Relaxed structures from a DFT study of a Si dangling bond (backed by two N and one O) near the interface of Si4O5N2 on Si(001)

They can include metastable forms and reference structures, such as a clean host or a free molecule. Learned potentials proposed many of the starting structures, and made any amorphous part.

A reaction's end (H7N22O54Si154, charge +1), relaxed in HSE06:
237
Lattice="11.5491 0 0 0 11.5491 0 -0.5436 -0.5228 28.8671" pbc="T T T"
O 10.907 7.28 0.155
O 3.3 11.32 0.337
O 0.39 11.354 0.322
Si 10.299 11.417 0.519
Si 9.295 3.831 0.576
O 5.16 6.031 0.612
Si 4.939 11.248 0.63
Si 2.197 3.565 0.669
Si 4.578 7.538 0.674
Si 5.182 3.292 0.832
Si 9.468 7.442 0.996
Si 2.277 7.583 1.036
Si 1.844 11.352 1.132
Si 9.563 1.786 1.829
O 5.553 8.076 1.861
Si 1.798 5.524 2.045
Si 9.553 9.573 1.967
Si 5.479 1.46 2.136
Si 5.469 5.239 2.052
Si 1.842 1.828 2.242
Si 9.377 5.513 2.229
Si 5.531 9.667 2.299
Si 1.816 9.423 2.39
Si 7.58 1.719 3.268
Si 11.356 1.86 3.421
Si 7.392 5.601 3.427
Si 11.4 5.558 3.435
Si 7.617 9.652 3.396
Si 3.65 5.563 3.521
Si 11.336 9.452 3.522
Si 3.7 1.724 3.64
Si 3.686 9.57 3.749
Si 7.496 3.646 4.742
Si 7.499 7.61 4.708
Si 7.582 -0.065 4.825
Si 11.353 7.496 4.819
Si 11.36 11.447 4.786
Si 3.701 3.686 4.924
Si 11.377 3.703 4.867
Si 3.698 7.516 4.882
Si 3.64 11.45 5.062
Si 9.405 7.533 6.141
Si 9.477 -0.104 6.198
Si 1.746 3.684 6.241
Si 5.645 3.672 6.224
Si 9.413 3.699 6.169
Si 1.733 7.534 6.19
Si 5.642 7.558 6.188
Si 5.658 11.428 6.228
Si 1.663 -0.114 6.256
Si 9.418 5.63 7.543
Si 1.706 9.475 7.536
Si 9.444 9.479 7.512
Si 1.72 1.78 7.614
Si 5.624 1.768 7.602
Si 9.454 1.794 7.577
Si 1.745 5.63 7.58
Si 5.649 5.63 7.553
Si 5.618 9.483 7.554
Si 3.672 1.753 8.924
Si 7.536 1.762 8.949
Si 3.699 5.638 8.914
Si 7.533 5.634 8.949
Si 11.354 5.636 8.926
Si 3.647 9.497 8.868
Si 7.538 9.492 8.911
Si 11.357 9.488 8.905
Si 11.365 1.782 8.964
Si -0.173 -0.16 10.315
Si 3.659 -0.171 10.283
Si 7.525 -0.159 10.322
Si -0.171 3.703 10.294
Si 3.678 3.684 10.256
Si 7.521 3.689 10.276
Si -0.172 7.59 10.273
Si 3.658 7.601 10.252
Si 7.531 7.586 10.28
Si 1.771 3.681 11.641
Si 5.591 3.679 11.619
Si 9.44 3.652 11.613
Si 9.463 7.613 11.626
Si 5.58 7.664 11.604
Si 1.766 -0.171 11.688
Si 5.565 -0.163 11.662
Si 9.457 -0.151 11.683
Si 1.748 7.568 11.657
Si 9.482 5.622 12.837
Si 5.508 5.691 12.825
Si 1.77 1.768 13.04
Si 5.569 1.757 13.012
Si 9.449 1.77 13.047
Si 1.745 5.609 12.983
Si 1.803 9.463 13.088
Si 5.614 9.521 13.112
Si 9.451 9.496 13.075
Si 7.491 5.744 13.995
Si -0.232 5.469 14.274
Si 3.694 5.683 14.322
Si -0.159 1.729 14.4
Si 7.488 1.718 14.376
Si 3.686 1.821 14.434
Si -0.157 9.433 14.408
Si 3.716 9.468 14.533
Si 7.56 9.625 14.513
Si 7.318 3.856 15.278
Si 7.472 7.512 15.527
Si -0.146 7.394 15.584
Si -0.146 -0.194 15.774
Si 3.752 -0.089 15.815
Si -0.245 3.609 15.813
Si 3.619 3.813 15.751
Si 3.719 7.486 15.889
Si 7.638 -0.018 16.06
Si 9.081 3.799 16.706
Si 9.4 7.011 16.709
Si 5.627 4.446 16.812
Si 1.769 0.204 17.019
H 1.753 1.704 17.029
Si 5.765 6.799 16.956
Si 1.676 6.877 16.959
Si 1.708 4.369 17.065
Si 5.595 -0.025 17.312
Si 9.737 -0.008 17.432
N 9.332 5.369 17.398
O 8.305 2.731 17.753
O 5.4 10.124 18.209
O 6.067 3.956 18.348
O 1.343 7.826 18.275
N 5.659 1.356 18.43
O 9.676 10.186 18.36
O 10.241 1.114 18.545
O 6.374 7.028 18.526
N 9.348 7.567 18.451
Si 6.913 2.594 18.603
O 1.969 3.713 18.554
Si 9.758 5.893 18.932
Si 1.875 -0.039 19.354
O -0.311 5.573 19.42
Si 7.721 7.235 19.358
Si 9.462 9.04 19.442
O 3.451 8.667 19.518
Si 4.451 9.949 19.536
N 3.588 -0.095 19.601
Si 1.853 8.379 19.703
Si 4.551 1.335 19.794
Si 10.882 1.304 20.043
N 1.055 1.485 19.955
Si 1.924 3.045 20.033
N 7.876 8.772 20.043
O 7.424 2.32 20.103
N 8.53 5.874 20.105
N 1.254 10.001 20.062
N 3.483 2.528 20.57
O 1.419 7.125 20.727
O 10.491 8.992 20.708
O 7.556 -0.282 20.84
H 4.893 5.283 20.818
Si 0.486 5.744 20.847
O 5.422 9.69 20.801
O 10.624 -0.051 20.881
O 10.16 2.466 20.917
O 1.313 4.307 20.967
Si 7.004 9.775 21.112
Si 7.049 1.213 21.245
Si -0.022 10.198 21.186
N 5.373 1.181 21.341
H 4.833 5.831 21.321
Si 9.001 5.655 21.744
N 10.746 5.906 22.013
H 2.917 0.516 22.08
Si 3.882 1.618 22.078
O 8.65 4.156 22.209
Si 9.264 2.67 22.282
O 7.991 1.676 22.468
O 8.011 6.71 22.462
O 7.303 9.274 22.62
O 0.576 10.377 22.676
O 5.607 7.442 23.347
Si 7.194 7.808 23.312
O 3.954 2.048 23.645
O 10.173 2.445 23.583
Si 10.95 6.18 23.716
H 1.145 4.647 23.774
O 10.805 7.756 24.082
Si 1.021 10.896 24.182
H 7.072 4.352 24.349
N 0.833 5.451 24.302
O 3.219 8.089 24.34
O 2.519 -0.05 24.37
O 9.597 5.563 24.386
O 0.049 0.549 24.62
Si 4.697 7.512 24.691
Si 3.591 1.049 24.922
N 7.809 7.739 24.902
Si 10.486 1.66 24.961
N 0.881 9.489 25.133
N 7.101 4.946 25.163
Si 8.366 6.086 25.309
O 4.916 0.269 25.42
O 4.608 6.027 25.365
Si 10.91 8.759 25.362
Si 2.193 8.493 25.55
O 9.781 9.904 25.458
O 9.212 0.909 25.613
N 5.369 8.617 25.824
O 11.008 2.771 25.994
Si 1.334 5.537 25.96
Si 7.049 8.831 26.03
N 7.267 10.552 26.032
O 3.041 1.959 26.135
Si 5.731 5.142 26.167
O 1.793 7.064 26.196
Si 8.895 11.01 26.266
O 2.467 4.463 26.38
Si 5.922 -0.084 26.662
O 10.895 7.907 26.726
O 2.954 9.354 26.668
N 5.094 3.678 26.801
N 8.876 6.161 26.921
Si 3.4 3.295 27.019
N -0.005 5.244 27.004
Si 4.451 9.093 27.186
O 6.467 1.298 27.308
Si -0.403 3.608 27.363
O 6.303 6.031 27.408
Si 10.46 6.505 27.423
O 7.461 8.374 27.536
Si 6.067 2.752 27.938
Si 7.634 6.792 27.935
N 5.089 10.535 27.885
O 9.219 11.011 27.855
O 0.709 2.841 28.229
O 4.382 7.89 28.242
O 9.871 3.589 28.317
O 7.421 3.426 28.5
H 1.214 7.285 28.545
N 3.183 3.002 28.732
